Relaxed point defects in BiAuO3 (Pnma)

Each is one defect in a periodic cell, named by the atoms that it adds and removes. Nearby atoms may have rearranged, and its site needn't be the most stable one. Unless it was free, the lattice is the bulk crystal's, which may come from another functional.

One Bi vacancy (Au16Bi15O48, charge -3), relaxed in r2SCAN+rVV10:
79
Lattice="0 0 -11.1802 7.4579 6.9348 -5.5901 7.4579 -6.9348 -5.5901" pbc="T T T"
Au 14.909 0.003 -22.35
O 13.791 0.207 -20.75
O 10.668 1.735 -18.688
O 12.15 -0.314 -17.843
Bi 10.506 -1.742 -16.9
Au 7.452 -3.469 -16.759
Au 7.455 -0.015 -16.727
Bi 11.975 1.736 -16.712
Au 7.453 3.483 -16.727
O 8.055 -1.753 -15.877
O 8.052 5.222 -15.877
O 10.303 -3.777 -15.815
O 10.282 0.299 -15.765
O 10.275 3.168 -15.762
O 6.339 -3.672 -15.156
O 6.557 0.282 -14.977
O 13.989 0.341 -14.988
O 6.561 3.187 -14.973
O 11.722 -1.745 -14.888
Bi 8.147 1.732 -14.056
Au 11.127 -3.481 -14.022
Au 11.187 -0.001 -14.012
Bi 6.826 5.39 -13.851
Bi 6.829 -1.921 -13.849
O 3.216 1.734 -13.111
O 10.658 1.733 -13.134
O 8.429 -0.242 -12.88
O 8.426 3.711 -12.884
O 8.481 -2.998 -12.805
O 4.697 -3.149 -12.257
O 4.665 -0.328 -12.264
O 12.092 -0.319 -12.258
O 4.67 3.799 -12.266
O 6.899 1.735 -12.044
O 6.836 -5.2 -11.941
Bi 3.047 -1.728 -11.309
Bi 10.436 -1.733 -11.32
Au 7.468 0.011 -11.156
Au 7.467 3.46 -11.159
Au 7.487 -3.485 -11.146
Bi 4.417 1.735 -11.111
Bi 11.928 1.733 -11.072
O 8.022 -1.72 -10.257
O 8.021 5.191 -10.259
O 2.849 0.307 -10.227
O 10.248 -3.79 -10.149
O 10.257 0.34 -10.127
O 10.251 3.126 -10.123
O 6.534 -3.803 -9.394
O 6.544 0.318 -9.398
O 6.548 3.153 -9.398
O 4.263 -1.724 -9.297
O 11.71 -1.736 -9.289
Bi 8.154 -5.202 -8.467
Bi 8.138 1.734 -8.452
Au 3.729 -3.468 -8.421
Au 3.669 0.014 -8.431
Au 11.194 -0.002 -8.4
Bi 6.788 -1.754 -8.262
Bi 6.787 5.226 -8.264
O 3.165 1.734 -7.533
O 8.422 -3.158 -7.34
O 8.365 -0.323 -7.311
O 8.358 3.792 -7.313
O 1.021 -0.468 -7.217
O 4.638 -3.149 -6.67
O 4.571 -0.323 -6.677
O 4.577 3.791 -6.681
O 6.888 -5.2 -6.477
O 6.909 1.734 -6.425
Bi 2.978 -1.74 -5.73
Au 0.028 0.019 -5.558
Bi 4.357 1.734 -5.563
O 2.794 0.322 -4.562
O 4.252 -1.731 -3.701
Au 3.736 -3.464 -2.81
Au 3.743 -0.004 -2.826
Au 3.743 3.472 -2.825
O 0.969 -0.307 -1.746

One Bi vacancy (Au16Bi15O48, charge -2, atomic moments summing to 0.9 μB), relaxed in r2SCAN+rVV10:
79
Lattice="0 0 -11.1802 7.4579 6.9348 -5.5901 7.4579 -6.9348 -5.5901" pbc="T T T"
O 13.88 0.205 -20.63
O 10.678 1.738 -18.764
O 12.193 -0.317 -17.936
Bi 10.505 -1.743 -16.983
Bi 11.977 1.736 -16.801
Au 7.461 -3.462 -16.688
Au 7.457 -0.018 -16.654
Au 7.456 3.481 -16.656
Au 7.46 6.928 -16.686
O 10.293 -3.776 -15.903
O 10.325 0.313 -15.86
O 10.318 3.16 -15.858
O 8.087 -1.748 -15.828
O 8.086 5.212 -15.829
O 6.405 -3.671 -15.049
O 11.718 -1.75 -14.961
O 6.589 0.262 -14.883
O 13.96 0.338 -14.944
O 6.592 3.202 -14.881
Au 11.099 -3.479 -14.105
Au 11.189 -0.006 -14.093
Bi 8.159 1.73 -13.969
Bi 6.821 -1.907 -13.793
Bi 6.821 5.363 -13.793
O 3.212 1.737 -13.181
O 10.676 1.735 -13.212
O 8.481 -0.24 -12.773
O 8.477 3.708 -12.777
O 8.526 -2.956 -12.686
O 4.742 -3.143 -12.356
O 4.683 -0.324 -12.337
O 12.052 -0.329 -12.324
O 4.691 3.8 -12.341
O 6.92 1.733 -11.977
O 6.888 -5.203 -11.867
Bi 3.046 -1.724 -11.389
Bi 10.384 -1.734 -11.38
Bi 4.41 1.737 -11.184
Bi 11.873 1.737 -11.166
Au 7.503 -3.483 -11.063
Au 7.473 0.011 -11.075
Au 7.473 3.455 -11.077
O 2.84 0.31 -10.313
O 10.232 -3.776 -10.2
O 8.03 -1.718 -10.179
O 10.242 0.34 -10.184
O 10.237 3.13 -10.179
O 8.028 5.184 -10.179
O 4.258 -1.715 -9.368
O 6.51 -3.805 -9.348
O 11.757 -1.735 -9.337
O 6.516 0.312 -9.339
O 6.519 3.151 -9.34
Au 3.727 -3.459 -8.503
Au 3.639 0.013 -8.512
Au 11.21 -0.001 -8.474
Bi 8.124 -5.203 -8.387
Bi 8.102 1.73 -8.379
Bi 6.753 -1.752 -8.2
Bi 6.747 5.216 -8.201
O 3.122 1.736 -7.621
O 8.398 -3.159 -7.286
O 8.329 3.788 -7.254
O 8.338 -0.324 -7.249
O 1.076 -0.517 -7.089
O 4.521 3.801 -6.756
O 4.59 -3.136 -6.732
O 4.508 -0.33 -6.749
O 6.889 -5.202 -6.393
O 6.896 1.731 -6.347
Bi 2.925 -1.727 -5.784
Bi 4.297 1.739 -5.651
Au 0.043 0.013 -5.473
O 2.774 0.315 -4.611
O 4.295 -1.726 -3.749
Au 3.75 -3.46 -2.885
Au 3.748 -0.004 -2.889
Au 3.749 3.478 -2.89
O 0.938 -0.311 -1.692

One Au vacancy (Au15Bi16O48, charge -3), relaxed in r2SCAN+rVV10:
79
Lattice="0 0 -11.1802 7.4579 6.9348 -5.5901 7.4579 -6.9348 -5.5901" pbc="T T T"
O 13.809 0.404 -20.461
Au 11.208 -0.01 -19.547
O 10.649 1.731 -18.682
O 12.074 -0.309 -17.764
Bi 10.501 -1.715 -16.854
Bi 11.866 1.808 -16.667
Au 7.451 3.396 -16.706
O 8.043 -1.704 -15.864
O 8.029 5.081 -15.825
O 10.265 -3.787 -15.719
O 10.265 0.333 -15.692
O 10.227 3.126 -15.698
O 6.48 -3.739 -15.13
O 6.556 0.301 -15.02
O 13.999 0.32 -15.014
O 6.481 3.043 -14.998
O 11.731 -1.743 -14.876
Bi 7.997 -5.304 -14.242
Au 3.729 -3.466 -13.973
Au 11.232 -0.003 -13.981
Bi 8.149 1.771 -14.048
Au 3.73 3.469 -13.974
Bi 6.804 5.301 -14.018
Bi 6.78 -1.742 -13.892
O 3.163 1.746 -13.1
O 10.726 1.719 -13.082
O 8.338 -3.16 -12.999
O 8.368 -0.315 -12.932
O 8.39 3.77 -12.883
O 12.207 -0.348 -12.256
O 4.566 -3.127 -12.2
O 4.527 -0.302 -12.201
O 4.616 3.764 -12.206
O 6.897 -5.205 -12.078
O 6.893 1.738 -12.039
Bi 2.751 -1.659 -11.267
Bi 10.545 -1.72 -11.28
Au 7.472 -3.478 -11.217
Au 7.46 0.001 -11.184
Bi 4.374 1.72 -11.079
Bi 12.171 1.659 -11.092
Au 7.448 3.477 -11.149
O 8.025 -1.737 -10.328
O 8.019 5.206 -10.288
O 10.304 -3.763 -10.152
O 10.392 0.302 -10.157
O 10.351 3.128 -10.157
O 2.713 0.35 -10.103
O 6.529 -3.768 -9.483
O 6.551 0.316 -9.436
O 6.579 3.159 -9.368
O 4.191 -1.718 -9.278
O 11.756 -1.745 -9.26
Bi 8.14 1.744 -8.475
Au 3.73 -3.466 -8.383
Au 3.684 0.003 -8.377
Au 3.73 3.469 -8.384
Bi 8.115 -5.3 -8.348
Bi 6.771 -1.769 -8.319
Bi 6.922 5.306 -8.124
O 3.188 1.745 -7.484
O 8.438 -3.042 -7.369
O 0.919 -0.317 -7.352
O 8.362 -0.3 -7.347
O 8.438 3.741 -7.238
O 4.69 -3.125 -6.659
O 4.653 -0.332 -6.666
O 4.655 3.788 -6.639
O 6.888 -5.078 -6.541
O 6.876 1.706 -6.503
Au 7.466 -3.393 -5.662
Bi 3.053 -1.808 -5.691
Au 0.001 0.001 -5.593
Au 7.459 0 -5.594
Bi 4.418 1.715 -5.505
O 2.845 0.311 -4.594
O 4.269 -1.731 -3.677
Au 3.709 0.009 -2.81
O 1.106 -0.401 -1.905

One interstitial O atom (Au16Bi16O49, charge -2), relaxed in r2SCAN+rVV10:
81
Lattice="0 0 -11.1802 7.4579 6.9348 -5.5901 7.4579 -6.9348 -5.5901" pbc="T T T"
O 13.947 0.322 -20.656
O 10.616 1.773 -18.671
O 12.207 -0.171 -18.011
Bi 11.027 -1.731 -16.745
Bi 11.921 1.757 -16.653
O 8.019 -1.734 -15.903
O 7.963 5.201 -15.939
O 10.367 -3.823 -15.671
O 10.378 0.362 -15.676
O 10.276 3.174 -15.682
O 6.55 -3.793 -15.058
O 6.544 0.327 -15.062
O 14.055 0.417 -15.073
O 6.494 3.146 -15.065
O 11.504 -1.726 -14.454
Bi 8.114 -5.244 -14.137
Bi 8.11 1.775 -14.135
Au 3.716 -3.438 -13.951
Au 3.714 -0.025 -13.952
Bi 6.807 -1.733 -13.931
Bi 6.679 5.201 -13.894
Au 11.072 -3.539 -13.81
Au 11.071 0.084 -13.809
O 3.148 1.698 -13.086
O 8.372 -3.156 -12.982
O 8.374 -0.311 -12.979
O 10.589 1.852 -13.002
O 8.335 3.814 -13.006
O 4.744 3.644 -12.437
O 4.626 -3.123 -12.207
O 4.62 -0.332 -12.204
O 6.923 -5.199 -12.116
O 12.003 -0.269 -12.083
O 6.919 1.73 -12.114
Bi 2.983 -1.732 -11.262
Au 7.45 -3.467 -11.229
Bi 10.413 -1.73 -11.234
Au 7.446 -0.001 -11.228
Au 14.881 -0.001 -11.237
Au 7.507 3.455 -11.228
Bi 4.457 1.724 -11.067
Bi 11.859 1.765 -11.017
O 5.624 5.178 -10.65
O 7.978 -1.733 -10.333
O 8.159 5.201 -10.348
O 10.119 -3.832 -10.17
O 10.128 0.368 -10.16
O 2.821 0.303 -10.097
O 10.25 3.182 -10.104
O 6.523 -3.768 -9.487
O 6.52 0.303 -9.487
O 6.616 3.047 -9.469
O 4.305 -1.729 -9.284
O 11.615 -1.732 -9.291
Bi 6.524 5.199 -8.643
Bi 8.172 -5.224 -8.496
Bi 8.183 1.752 -8.494
Au 11.102 -3.525 -8.443
Au 3.741 -3.425 -8.35
Au 3.742 -0.031 -8.353
Au 11.111 0.06 -8.435
Bi 6.771 -1.731 -8.317
O 8.347 -3.151 -7.389
O 0.884 -0.35 -7.416
O 8.357 -0.325 -7.382
O 3.132 1.628 -7.415
O 8.392 3.742 -7.351
O 4.686 -3.134 -6.607
O 4.679 -0.324 -6.607
O 6.879 -5.187 -6.501
O 6.884 1.719 -6.502
O 4.552 3.75 -6.497
Bi 3.04 -1.732 -5.67
Au 7.478 -3.457 -5.625
Au 0.047 0.009 -5.642
Au 7.479 -0.011 -5.624
Au 7.426 3.468 -5.648
Bi 4.399 1.713 -5.429
O 2.797 0.289 -4.519
O 4.29 -1.731 -3.677
O 0.931 -0.276 -1.76

One interstitial O atom (Au16Bi16O49, charge -1, atomic moments summing to 0.9 μB), loosely relaxed in r2SCAN+rVV10:
81
Lattice="0 0 -11.1802 7.4579 6.9348 -5.5901 7.4579 -6.9348 -5.5901" pbc="T T T"
O 13.968 0.328 -20.681
O 10.564 1.781 -18.649
O 12.129 -0.173 -17.914
Bi 10.846 -1.731 -16.708
Bi 11.915 1.761 -16.623
O 7.944 5.202 -15.971
O 8.057 -1.731 -15.95
O 10.358 -3.813 -15.629
O 10.371 0.339 -15.635
O 10.27 3.168 -15.645
O 6.558 -3.781 -15.099
O 6.555 0.322 -15.103
O 14.013 0.361 -15.145
O 6.518 3.145 -15.087
O 11.536 -1.737 -14.484
Bi 8.145 -5.23 -14.165
Bi 8.144 1.765 -14.16
Bi 6.815 -1.731 -13.967
Au 3.7 -3.441 -13.927
Au 3.703 -0.02 -13.925
Bi 6.718 5.205 -13.941
Au 11.097 -3.526 -13.782
Au 11.101 0.056 -13.784
O 3.113 1.697 -13.056
O 8.372 -3.156 -13.009
O 8.377 -0.307 -13.002
O 10.611 1.825 -12.982
O 8.37 3.807 -13.04
O 4.696 3.644 -12.314
O 4.619 -3.132 -12.184
O 4.613 -0.329 -12.177
O 6.919 -5.208 -12.149
O 12.03 -0.281 -12.057
O 6.914 1.744 -12.147
Au 7.442 -3.469 -11.265
Au 7.44 0.008 -11.263
Au 14.868 0.001 -11.271
Au 7.51 3.47 -11.274
Bi 3.012 -1.732 -11.214
Bi 10.431 -1.734 -11.189
Bi 4.458 1.709 -11.024
Bi 11.877 1.764 -10.986
O 5.634 5.209 -10.718
O 7.967 -1.73 -10.373
O 8.156 5.202 -10.387
O 10.133 -3.82 -10.098
O 2.813 0.295 -10.053
O 10.141 0.358 -10.122
O 10.243 3.179 -10.083
O 6.523 -3.776 -9.517
O 6.51 0.314 -9.519
O 6.562 3.107 -9.545
O 4.31 -1.734 -9.246
O 11.624 -1.728 -9.225
Bi 8.168 -5.209 -8.546
Bi 8.158 1.746 -8.544
Bi 6.654 5.205 -8.55
Au 11.106 -3.515 -8.374
Bi 6.786 -1.733 -8.355
Au 11.094 0.06 -8.384
Au 3.748 -3.437 -8.315
Au 3.746 -0.031 -8.312
O 0.915 -0.341 -7.455
O 8.376 -3.155 -7.423
O 8.38 -0.313 -7.42
O 3.146 1.641 -7.388
O 8.307 3.772 -7.427
O 4.701 -3.146 -6.58
O 4.696 -0.317 -6.573
O 6.878 -5.183 -6.531
O 6.876 1.717 -6.532
O 4.573 3.745 -6.467
Au 7.49 -3.458 -5.661
Au 0.054 -0.001 -5.688
Au 7.491 -0.006 -5.661
Au 7.409 3.469 -5.68
Bi 3.065 -1.735 -5.643
Bi 4.418 1.705 -5.392
O 2.788 0.291 -4.493
O 4.285 -1.731 -3.641
O 0.864 -0.307 -1.829

One interstitial Bi atom (Au16Bi17O48, charge +5), loosely relaxed in r2SCAN+rVV10:
81
Lattice="0 0 -11.1802 7.4579 6.9348 -5.5901 7.4579 -6.9348 -5.5901" pbc="T T T"
O 14.075 0.291 -20.451
O 10.616 1.644 -18.821
O 11.962 -0.45 -17.9
Bi 9.684 -1.514 -17.198
Bi 11.773 1.754 -16.801
Au 7.511 3.473 -16.652
Au 7.296 -3.49 -16.545
Au 7.194 0.053 -16.524
O 10.864 -3.478 -16.116
O 10.222 3.114 -15.859
O 7.868 -1.715 -15.753
O 10.151 0.284 -15.843
O 8.162 5.196 -15.796
O 14.122 0.241 -14.891
O 6.679 3.148 -14.9
O 6.477 -3.781 -14.749
O 11.833 -1.647 -14.663
O 6.439 0.282 -14.697
Au 11.173 -3.415 -14.123
Au 11.157 3.471 -14.13
Au 11.063 0.036 -14.047
Bi 8.115 -5.201 -13.876
Bi 8.147 1.696 -13.924
Bi 6.998 5.169 -13.845
Bi 6.618 -1.782 -13.602
O 3.218 1.684 -13.27
O 10.566 1.788 -13.201
O 8.579 3.756 -12.831
O 5.081 3.458 -12.703
O 8.539 -3.151 -12.609
O 8.638 -0.467 -12.579
O 4.7 -0.461 -12.463
O 4.644 -3.206 -12.401
O 11.817 -0.357 -12.271
O 6.944 -5.246 -11.9
O 7.112 1.69 -11.884
Bi 2.993 -1.781 -11.454
Bi 10.252 -1.752 -11.328
Bi 4.527 1.511 -11.334
Bi 11.787 1.713 -11.228
Bi 5.292 4.84 -11.07
Au 7.455 -3.511 -10.985
Au 0.062 0.004 -11.018
Au 7.535 -0.05 -10.98
Au 7.76 3.412 -11.031
O 2.841 0.354 -10.364
O 10.241 3.081 -10.295
O 10.067 -3.736 -10.16
O 10.188 0.246 -10.191
O 8.258 5.195 -10.167
O 8.049 -1.786 -10.13
O 4.291 -1.752 -9.436
O 11.739 -1.793 -9.428
O 6.455 0.331 -9.35
O 6.625 3.24 -9.365
O 6.44 -3.843 -9.296
Au 3.716 -0.002 -8.605
Au 11.164 -0.107 -8.521
Au 11.162 3.393 -8.544
Bi 8.101 -5.163 -8.294
Bi 8.038 1.712 -8.309
Bi 6.476 -1.792 -8.19
Bi 6.927 5.252 -8.057
O 3.168 1.728 -7.763
O 1.081 -0.31 -7.202
O 8.449 3.758 -7.221
O 8.187 -3.08 -7.105
O 8.143 -0.3 -7.078
O 4.648 -0.304 -6.852
O 4.721 -3.148 -6.837
O 4.247 3.816 -6.667
O 6.877 -5.236 -6.284
O 6.781 1.798 -6.3
Bi 3.061 -1.751 -5.846
Bi 4.244 1.713 -5.699
Au 0.171 -0.009 -5.444
O 2.778 0.303 -4.706
O 4.327 -1.807 -3.798
Au 3.718 -0.064 -2.983
Au 3.771 3.408 -2.991
O 1.011 -0.294 -1.576

One interstitial Bi atom (Au16Bi17O48, charge +3), loosely relaxed in r2SCAN+rVV10:
81
Lattice="0 0 -11.1802 7.4579 6.9348 -5.5901 7.4579 -6.9348 -5.5901" pbc="T T T"
O 14.046 0.249 -20.556
O 10.626 1.719 -18.743
O 11.875 -0.337 -17.754
Bi 9.835 -1.731 -16.95
Bi 11.759 1.815 -16.702
Au 7.522 3.472 -16.702
Bi 13.024 -1.73 -16.595
O 10.092 -3.798 -15.75
O 7.793 -1.733 -15.841
O 10.232 3.162 -15.762
O 8.137 5.202 -15.843
O 10.081 0.332 -15.746
O 14.165 0.201 -15.05
O 6.589 3.221 -14.967
O 6.428 -3.824 -14.935
O 11.531 -1.731 -14.925
O 6.419 0.357 -14.936
Bi 8.16 -5.132 -14.063
Bi 8.156 1.661 -14.062
Au 11.106 -3.483 -14.038
Au 11.101 0.02 -14.035
Bi 7.018 5.201 -13.901
Bi 6.663 -1.734 -13.76
O 3.165 1.748 -13.149
O 10.619 1.744 -13.137
O 8.598 3.765 -12.96
O 8.353 -3.128 -12.909
O 8.354 -0.343 -12.908
O 4.644 -3.166 -12.289
O 4.642 -0.3 -12.287
O 12.071 -0.318 -12.322
O 4.468 3.788 -12.183
O 7.012 -5.246 -12.023
O 7.016 1.776 -12.017
Bi 3.048 -1.731 -11.346
Bi 10.488 -1.736 -11.331
Au 7.473 -3.486 -11.151
Au 7.473 0.016 -11.15
Au 7.792 3.43 -11.161
Au 0.064 -0.003 -11.11
Bi 4.312 1.658 -11.111
Bi 11.879 1.699 -11.147
O 7.963 -1.735 -10.277
O 8.36 5.202 -10.288
O 10.272 -3.776 -10.152
O 2.78 0.306 -10.176
O 10.286 0.309 -10.156
O 10.304 3.129 -10.222
O 6.709 3.268 -9.456
O 6.555 -3.83 -9.403
O 6.555 0.361 -9.403
O 4.313 -1.733 -9.319
O 11.76 -1.736 -9.312
Au 11.179 3.452 -8.453
Bi 8.155 -5.152 -8.415
Au 3.742 -3.469 -8.439
Au 11.174 -3.438 -8.43
Au 3.744 0.005 -8.44
Au 11.174 -0.033 -8.43
Bi 8.152 1.682 -8.413
Bi 6.666 -1.736 -8.311
Bi 6.99 5.204 -8.08
O 3.168 1.729 -7.55
O 1.149 -0.298 -7.368
O 8.494 3.773 -7.25
O 8.306 -3.127 -7.216
O 8.312 -0.342 -7.208
O 4.757 -3.194 -6.742
O 4.75 -0.268 -6.737
O 4.617 3.794 -6.736
O 6.903 -5.256 -6.426
O 6.9 1.789 -6.425
Bi 3.179 -1.733 -5.756
Au 0.335 0.039 -5.573
Bi 4.419 1.774 -5.557
Au 7.291 -3.504 -5.52
Au 7.288 0.037 -5.518
O 2.854 0.336 -4.634
O 4.298 -1.734 -3.708
Au 3.722 0.015 -2.862
O 1.04 -0.306 -1.656

One interstitial Bi atom (Au16Bi17O48, charge +2, atomic moments summing to 0.9 μB), loosely relaxed in r2SCAN+rVV10:
81
Lattice="0 0 -11.1802 7.4579 6.9348 -5.5901 7.4579 -6.9348 -5.5901" pbc="T T T"
O 14.044 0.269 -20.539
O 10.635 1.716 -18.752
O 11.88 -0.348 -17.764
Bi 9.875 -1.732 -16.953
Bi 11.772 1.811 -16.716
Au 7.523 3.463 -16.691
O 10.11 -3.801 -15.773
O 7.819 -1.733 -15.826
O 10.105 0.338 -15.771
O 10.245 3.159 -15.775
O 8.135 5.201 -15.834
O 14.107 0.248 -15.01
O 6.438 -3.812 -14.932
O 11.534 -1.729 -14.946
O 6.429 0.346 -14.931
O 6.59 3.202 -14.946
Au 11.115 -3.484 -14.055
Au 11.112 0.025 -14.052
Bi 8.14 -5.139 -14.04
Bi 8.136 1.67 -14.038
Bi 7.065 5.203 -13.879
Bi 6.668 -1.734 -13.76
O 3.172 1.752 -13.161
O 10.629 1.749 -13.141
O 8.369 -3.104 -12.905
O 8.368 -0.361 -12.9
O 8.595 3.762 -12.929
O 4.63 -3.157 -12.305
O 4.628 -0.307 -12.304
O 12.064 -0.316 -12.33
O 4.46 3.806 -12.19
O 6.985 -5.191 -12.049
O 6.978 1.723 -12.04
Bi 3.038 -1.731 -11.36
Bi 10.488 -1.734 -11.348
Au 7.467 -3.457 -11.156
Au 7.466 -0.01 -11.151
Bi 11.88 1.701 -11.16
Au 0.066 0.005 -11.101
Bi 4.321 1.665 -11.128
Au 7.789 3.379 -11.107
Bi 5.615 5.209 -11.017
O 10.284 -3.779 -10.169
O 7.995 -1.733 -10.244
O 2.792 0.31 -10.19
O 10.299 0.312 -10.17
O 10.3 3.118 -10.237
O 8.314 5.194 -10.174
O 6.544 -3.811 -9.408
O 6.544 0.341 -9.404
O 6.652 3.212 -9.411
O 4.311 -1.733 -9.33
O 11.764 -1.736 -9.327
Au 3.743 0.003 -8.45
Au 11.174 3.45 -8.469
Bi 8.126 -5.152 -8.412
Au 3.743 -3.467 -8.449
Au 11.184 -3.438 -8.445
Au 11.186 -0.032 -8.444
Bi 8.127 1.678 -8.408
Bi 6.663 -1.736 -8.299
Bi 7.038 5.2 -8.11
O 3.177 1.727 -7.557
O 1.152 -0.303 -7.344
O 8.308 -3.123 -7.22
O 8.312 -0.346 -7.21
O 8.514 3.761 -7.235
O 4.732 -3.175 -6.74
O 4.722 -0.288 -6.736
O 4.612 3.795 -6.745
O 6.903 -5.241 -6.425
O 6.898 1.773 -6.422
Bi 3.126 -1.734 -5.765
Bi 4.418 1.773 -5.573
Au 7.302 -3.493 -5.517
Au 7.299 0.026 -5.513
Au 0.339 0.083 -5.523
O 2.849 0.344 -4.65
O 4.28 -1.734 -3.726
Au 3.715 0.017 -2.878
O 1.059 -0.298 -1.644

One interstitial Au atom (Au17Bi16O48, charge +3), loosely relaxed in r2SCAN+rVV10:
81
Lattice="0 0 -11.1802 7.4579 6.9348 -5.5901 7.4579 -6.9348 -5.5901" pbc="T T T"
O 14.003 0.229 -20.612
O 10.752 1.632 -18.786
O 12.678 -0.335 -18.309
Bi 9.821 -1.753 -17.133
Bi 11.891 1.687 -16.812
Au 7.537 3.476 -16.686
Au 12.507 -2.134 -16.588
Au 7.291 0.037 -16.62
O 10.331 0.134 -15.939
O 10.363 3.058 -15.869
O 10.19 -3.702 -15.838
O 7.865 -1.75 -15.82
O 8.159 5.194 -15.844
O 6.542 3.243 -15.005
O 6.43 -3.842 -14.867
O 14.114 0.28 -14.871
O 6.421 0.361 -14.856
O 11.982 -1.773 -14.654
Au 11.165 -0.037 -14.087
Au 11.149 3.426 -14.073
Au 11.13 -3.487 -14.032
Bi 8.063 -5.159 -13.94
Bi 8.045 1.69 -13.921
Bi 6.786 5.225 -13.897
Bi 6.648 -1.745 -13.701
O 10.545 1.698 -13.236
O 3.304 1.83 -13.164
O 8.255 3.836 -12.867
O 8.321 -3.141 -12.813
O 8.322 -0.356 -12.805
O 5.343 3.828 -12.767
O 4.704 -3.187 -12.326
O 4.677 -0.328 -12.296
O 11.956 -0.322 -12.295
O 6.939 -5.221 -11.918
O 6.946 1.725 -11.907
Bi 3.06 -1.803 -11.382
Bi 10.358 -1.741 -11.363
Bi 11.755 1.693 -11.192
Au 0.079 -0.028 -11.113
Bi 4.345 1.639 -11.137
Au 7.433 -3.48 -11.046
Au 7.433 -0.017 -11.04
Au 7.564 3.443 -11.035
O 7.936 -1.749 -10.158
O 2.834 0.32 -10.232
O 10.214 3.118 -10.179
O 8.124 5.193 -10.174
O 10.152 -3.75 -10.068
O 10.156 0.262 -10.141
O 11.917 -1.735 -9.48
O 6.515 -3.834 -9.312
O 4.266 -1.754 -9.308
O 6.514 0.332 -9.302
O 6.737 3.136 -9.248
Au 11.343 -0.05 -8.56
Au 11.195 3.421 -8.468
Bi 8.177 -5.177 -8.383
Au 3.672 -0.016 -8.448
Bi 8.191 1.667 -8.346
Bi 6.59 -1.753 -8.227
Bi 6.944 5.185 -8.126
O 3.062 1.712 -7.592
O 0.794 -0.38 -7.276
O 8.251 -3.143 -7.168
O 8.568 3.735 -7.193
O 8.265 -0.378 -7.134
O 4.558 -3.187 -6.715
O 4.58 -0.304 -6.692
O 4.516 3.738 -6.675
O 6.867 -5.274 -6.385
O 6.88 1.778 -6.363
Bi 3.005 -1.746 -5.715
Bi 4.311 1.74 -5.565
Au 7.283 -3.532 -5.462
Au 0.04 -0.028 -5.46
O 2.757 0.336 -4.572
O 4.227 -1.739 -3.721
Au 3.727 0.028 -2.855
Au 3.898 3.528 -2.943
O 1.092 -0.299 -1.627

One interstitial Au atom (Au17Bi16O48, charge +1), loosely relaxed in r2SCAN+rVV10:
81
Lattice="0 0 -11.1802 7.4579 6.9348 -5.5901 7.4579 -6.9348 -5.5901" pbc="T T T"
O 13.925 0.31 -20.749
Au 11.294 -0.021 -19.487
O 10.802 1.731 -18.605
O 12.16 -0.353 -17.719
Bi 10.482 -1.687 -16.825
Bi 11.968 1.732 -16.565
O 7.973 -1.74 -15.968
O 7.977 5.21 -15.964
O 10.126 -3.784 -15.68
O 10.294 0.339 -15.682
O 10.291 3.126 -15.678
O 6.471 -3.776 -15.159
O 6.485 0.333 -15.144
O 14.005 0.304 -15.143
O 6.491 3.14 -15.138
O 11.672 -1.761 -14.801
Bi 8.089 -5.202 -14.205
Bi 8.136 1.732 -14.215
Bi 6.762 -1.714 -13.99
Bi 6.764 5.184 -13.986
Au 3.837 -3.452 -13.897
Au 10.986 -3.438 -13.899
Au 11.185 -0.004 -13.925
O 8.345 -3.145 -13.075
O 8.367 -0.322 -13.103
O 3.043 1.732 -13.118
O 8.358 3.783 -13.097
O 10.644 1.733 -13.049
O 6.877 -5.203 -12.178
O 4.575 -0.299 -12.188
O 12.107 -0.331 -12.18
O 6.957 1.731 -12.156
O 4.577 3.763 -12.187
O 4.707 -3.118 -12.131
Au 7.467 -3.475 -11.313
Au 7.55 -0.003 -11.32
Au 14.897 0.001 -11.285
Au 7.546 3.464 -11.313
Bi 3.025 -1.787 -11.236
Bi 10.515 -1.708 -11.214
Bi 4.218 1.733 -11.128
Bi 11.948 1.734 -11.056
O 8.045 -1.759 -10.432
O 8.039 5.222 -10.427
O 10.223 -3.789 -10.096
O 2.671 0.314 -10.095
O 10.324 0.338 -10.022
O 10.32 3.123 -10.018
O 6.555 -3.771 -9.551
O 6.915 0.29 -9.471
O 6.924 3.178 -9.455
O 11.733 -1.761 -9.225
O 4.21 -1.707 -9.207
Bi 8.152 -5.202 -8.609
Au 5.5 1.733 -8.635
Bi 8.589 1.733 -8.488
Au 11.136 -3.47 -8.352
Bi 6.874 -1.756 -8.385
Bi 6.873 5.229 -8.38
Au 3.725 -3.465 -8.333
Au 3.525 -0.027 -8.308
O 0.9 -0.329 -7.48
O 8.387 -3.157 -7.439
O 2.949 1.735 -7.4
O 8.501 -0.353 -7.35
O 8.503 3.82 -7.349
O 6.887 -5.201 -6.584
O 4.649 -3.137 -6.589
O 4.54 -0.3 -6.603
O 6.991 1.735 -6.579
O 4.55 3.767 -6.607
Au 7.436 -3.466 -5.699
Au 0.009 0.003 -5.722
Au 7.465 0 -5.676
Au 7.468 3.469 -5.674
Bi 3.051 -1.766 -5.623
Bi 4.358 1.733 -5.423
O 2.768 0.317 -4.51
O 4.272 -1.712 -3.636
Au 3.675 -0.002 -2.763
O 0.933 -0.312 -1.844
